Relaxed structures from a DFT study of a recoiling As atom in GaAs (F-43m); bonded to 4 Ga, 144-atom cell at 0 K, 33° from pointing at a bonded neighbour, on a line that passes 0.2 Å from the As atom 4.0 Å ahead

They can include metastable forms, forms that only their symmetry keeps from distorting, and reference structures, such as a clean host or a free molecule. Many lattices were held, and may come from another functional. Learned potentials proposed many of the starting structures, and made any amorphous part.

A supercell after a recoil (72 As and 72 Ga atoms), relaxed in r2SCAN:
144
Lattice="11.3395 -8.5046 -8.5046 11.3395 -8.5046 8.5046 -11.3395 -8.5046 8.5046" pbc="T T T"
As 10.01 -9.821 -7.115
Ga 11.424 -11.224 -5.698
Ga 8.603 -8.407 -5.678
As 10.033 -12.67 -4.271
As 15.695 -12.687 -4.319
As 7.194 -9.841 -4.269
As 12.835 -9.824 -4.307
Ga 17.102 -14.067 -2.862
Ga 14.346 -11.181 -2.936
Ga 5.779 -8.418 -2.855
Ga 5.755 -14.064 -2.826
Ga 11.446 -14.074 -2.827
Ga 8.609 -11.251 -2.844
As 12.898 -12.627 -1.483
As 7.19 -6.984 -1.452
As 4.346 -15.48 -1.413
As 10.02 -15.501 -1.422
As 15.699 -15.496 -1.445
As 7.191 -12.666 -1.42
As 4.347 -9.831 -1.438
As 10.031 -9.826 -1.44
As 4.363 -4.154 -1.423
Ga 14.314 -14.028 -0.056
Ga 0.128 -16.898 0.027
Ga 5.748 -16.914 0.02
Ga 11.427 -16.943 -0.018
Ga 17.098 -16.91 -0.009
Ga 2.912 -14.067 0.001
Ga 8.572 -14.118 0.005
Ga 0.096 -11.257 0.037
Ga 5.738 -11.272 -0.02
Ga 11.485 -11.23 -0.045
Ga 2.947 -8.416 -0.02
Ga 8.62 -8.389 -0.042
Ga 0.123 -5.57 -0.036
Ga 5.788 -5.573 -0.013
Ga 2.978 -2.74 0.033
As 12.936 -15.543 1.33
As 7.119 -9.768 1.34
As 9.996 -18.327 1.418
As 15.697 -18.346 1.413
As 1.557 -15.503 1.446
As 7.165 -15.519 1.45
As 18.525 -15.501 1.406
As -1.312 -12.694 1.417
As 4.354 -12.689 1.425
As 10.03 -12.664 1.356
As 15.754 -12.61 1.358
As 1.534 -9.832 1.405
As 12.887 -9.786 1.361
As 4.347 -6.993 1.384
As 1.507 -4.16 1.411
As 4.367 -18.337 1.459
As -1.29 -6.99 1.45
Ga 11.514 -14.179 2.73
Ga 8.511 -11.177 2.728
Ga 11.423 -19.75 2.809
Ga 17.106 -19.762 2.828
Ga 14.288 -16.931 2.836
Ga 0.126 -14.091 2.836
Ga 17.102 -14.064 2.795
Ga 2.941 -11.264 2.827
Ga 14.297 -11.22 2.763
Ga 5.747 -8.387 2.834
Ga 2.943 -5.588 2.808
Ga 5.844 -19.728 2.873
Ga 8.463 -17.063 2.885
Ga 3.013 -16.87 2.922
Ga 5.648 -14.205 2.895
Ga -2.656 -11.265 2.87
Ga 0.132 -8.468 2.866
Ga -2.782 -5.552 2.851
As 10.029 -21.157 4.249
As 12.826 -18.329 4.249
As 9.957 -15.571 4.225
As -1.313 -15.501 4.239
As 15.706 -15.497 4.234
As -4.161 -12.65 4.227
As 1.524 -12.661 4.245
As 7.11 -12.708 4.244
As 12.895 -12.66 4.22
As 4.348 -9.832 4.242
As 10.014 -9.803 4.239
As 1.512 -6.986 4.239
As 7.188 -6.985 4.237
As 15.681 -21.148 4.265
Ga 9.929 -12.754 4.31
As -1.298 -9.832 4.292
As -4.162 -6.988 4.264
As 6.974 -18.232 4.418
As 4.485 -15.655 4.472
Ga 8.479 -19.74 5.541
Ga -2.729 -14.07 5.638
Ga 2.966 -14.13 5.589
Ga 11.426 -22.587 5.661
Ga 14.257 -19.733 5.664
Ga 0.125 -16.909 5.657
Ga 11.427 -16.885 5.669
Ga 14.304 -14.076 5.654
Ga 0.125 -11.265 5.681
Ga 5.74 -11.254 5.685
Ga -5.566 -11.235 5.66
Ga 11.521 -11.168 5.738
Ga -2.746 -8.412 5.68
Ga 2.929 -8.416 5.662
Ga 8.592 -8.396 5.668
Ga 8.365 -14.32 5.811
As 6.854 -15.858 7.019
As 10.047 -24.026 7.087
As 7.242 -21.215 7.062
As 12.831 -21.151 7.073
Ga 4.267 -18.372 7.117
As 9.985 -18.36 7.075
As 12.871 -15.496 7.067
As 1.489 -15.438 7.068
As 4.348 -12.705 7.077
As 9.96 -12.705 7.103
As -1.337 -12.648 7.071
As -4.172 -9.816 7.089
As 1.532 -9.846 7.089
As 7.171 -9.825 7.071
As 12.933 -9.781 7.137
Ga 5.833 -19.686 8.342
Ga 2.984 -16.834 8.415
Ga 8.619 -22.618 8.485
As 8.568 -16.891 8.512
Ga 0.081 -14.061 8.48
Ga 5.779 -14.138 8.493
Ga 2.954 -11.273 8.501
Ga -2.745 -11.242 8.491
Ga 8.573 -11.226 8.506
As -1.316 -15.493 9.909
As 4.314 -15.447 9.947
As -4.149 -12.662 9.907
As 1.509 -12.659 9.914
As 7.172 -12.676 9.897
As 7.222 -18.364 9.963
Ga 0.121 -16.913 11.3
Ga 5.747 -16.858 11.326
Ga -2.732 -14.071 11.323
Ga 2.922 -14.05 11.36
As 4.364 -18.332 12.729
As 1.51 -15.494 12.752
Ga 2.962 -16.886 14.149

A supercell after a recoil (72 As and 72 Ga atoms), relaxed in r2SCAN:
144
Lattice="11.3395 -8.5046 -8.5046 11.3395 -8.5046 8.5046 -11.3395 -8.5046 8.5046" pbc="T T T"
As 9.993 -9.832 -7.101
Ga 11.435 -11.246 -5.697
Ga 8.599 -8.408 -5.669
As 15.706 -12.676 -4.329
As 7.183 -9.85 -4.274
As 12.863 -9.815 -4.32
As 10.053 -12.624 -4.222
Ga 5.769 -8.437 -2.856
Ga 5.783 -14.073 -2.823
Ga 11.564 -13.976 -2.835
Ga 17.12 -13.999 -2.829
Ga 8.616 -11.219 -2.825
As 13.075 -12.47 -1.513
As 7.193 -7.011 -1.456
As 4.367 -15.499 -1.415
As 15.711 -15.472 -1.444
As 10.107 -15.438 -1.433
As 7.196 -12.645 -1.416
As 4.332 -9.842 -1.442
As 10.053 -9.821 -1.422
As 4.351 -4.172 -1.414
Ga 0.112 -5.626 -0.057
Ga 5.78 -16.949 -0.021
Ga 11.444 -16.931 -0.024
Ga 17.097 -16.906 -0.011
Ga 0.006 -16.846 0.006
Ga 2.922 -14.064 -0.038
Ga 8.617 -14.086 -0.03
Ga 14.323 -14.002 -0.048
Ga 5.738 -11.255 -0.02
Ga 11.522 -11.243 -0.048
Ga 2.923 -8.441 0.006
Ga 8.626 -8.399 -0.03
Ga 5.776 -5.609 -0.028
Ga 2.943 -2.749 0.017
As 12.948 -15.538 1.322
As 15.703 -18.357 1.398
As 4.368 -18.349 1.414
As 10.027 -18.348 1.406
As 1.485 -15.463 1.369
As 7.198 -15.517 1.378
As 18.511 -15.488 1.414
As 4.349 -12.688 1.412
As 10.052 -12.666 1.368
As -1.324 -12.644 1.376
As 15.696 -12.619 1.441
As 1.512 -9.89 1.391
As 7.118 -9.761 1.359
As 4.338 -6.997 1.394
As 1.485 -4.181 1.385
As 12.884 -9.87 1.45
As -1.281 -7.003 1.452
Ga 11.516 -14.209 2.743
Ga 8.521 -11.172 2.736
Ga 11.423 -19.782 2.835
Ga 17.107 -19.787 2.815
Ga 8.547 -16.965 2.813
Ga 2.896 -16.887 2.759
Ga 14.302 -16.942 2.821
Ga 5.75 -14.155 2.803
Ga 0.075 -14.073 2.809
Ga 17.115 -14.067 2.831
Ga -2.688 -11.266 2.848
Ga 2.93 -11.281 2.832
Ga 0.135 -8.489 2.841
Ga 2.918 -5.582 2.801
Ga 14.237 -11.304 2.889
Ga 5.739 -8.373 2.853
Ga -2.697 -5.545 2.878
As 15.694 -21.194 4.244
As 7.161 -18.402 4.231
As 12.858 -18.348 4.215
As 4.344 -15.568 4.235
As 15.699 -15.505 4.239
As 1.526 -12.715 4.249
As 4.34 -9.837 4.241
As 1.52 -6.993 4.234
As 9.981 -21.155 4.271
As 10.013 -15.611 4.255
As -1.291 -15.516 4.252
Ga 9.919 -12.783 4.326
As -4.14 -12.661 4.255
As 7.122 -12.717 4.256
As 12.841 -12.723 4.309
As -1.301 -9.845 4.279
As 10.006 -9.815 4.269
As -4.12 -6.983 4.299
As 7.177 -6.958 4.251
Ga 3.279 -19.425 5.523
Ga 5.219 -17.536 5.521
Ga 14.262 -19.769 5.636
Ga 11.397 -22.572 5.672
Ga 8.613 -19.698 5.748
Ga 11.388 -17.083 5.728
Ga 0.168 -16.921 5.673
Ga 2.922 -14.177 5.668
Ga -2.707 -14.093 5.656
Ga 14.288 -14.137 5.7
Ga -5.554 -11.253 5.689
Ga 0.127 -11.295 5.664
Ga 5.726 -11.255 5.685
Ga -2.681 -8.382 5.692
Ga 2.942 -8.403 5.67
Ga 8.569 -8.377 5.675
Ga 8.369 -14.394 5.794
Ga 11.486 -11.191 5.79
As 6.795 -15.841 7.044
As 9.916 -23.918 7.1
As 12.839 -21.161 7.064
As 6.97 -20.931 7.143
As 12.843 -15.572 7.057
As -1.23 -12.755 7.088
As 4.294 -12.68 7.069
As 9.924 -12.747 7.117
As -4.096 -9.846 7.083
As 1.518 -9.841 7.07
As 7.166 -9.833 7.074
As 9.86 -18.208 7.216
As 1.732 -15.732 7.156
As 12.857 -9.758 7.177
Ga 11.364 -19.697 8.39
Ga 8.448 -22.445 8.499
Ga 5.3 -19.314 8.484
Ga 0.229 -14.222 8.486
Ga 5.668 -14.13 8.488
Ga -2.668 -11.299 8.473
Ga 2.914 -11.257 8.505
Ga 8.545 -11.251 8.522
Ga 3.324 -17.322 8.584
As 7.757 -16.169 9.3
As -1.292 -15.525 9.916
As -4.107 -12.715 9.854
As 1.514 -12.697 9.92
As 7.165 -12.72 9.903
As 7.08 -18.394 10.013
As 4.334 -15.55 9.992
Ga 0.124 -16.928 11.334
Ga -2.707 -14.086 11.329
Ga -5.51 -11.315 11.269
Ga 2.903 -14.109 11.359
Ga 5.731 -16.927 11.482
As 4.292 -18.372 12.834
As 1.485 -15.506 12.789
Ga 2.918 -16.899 14.206
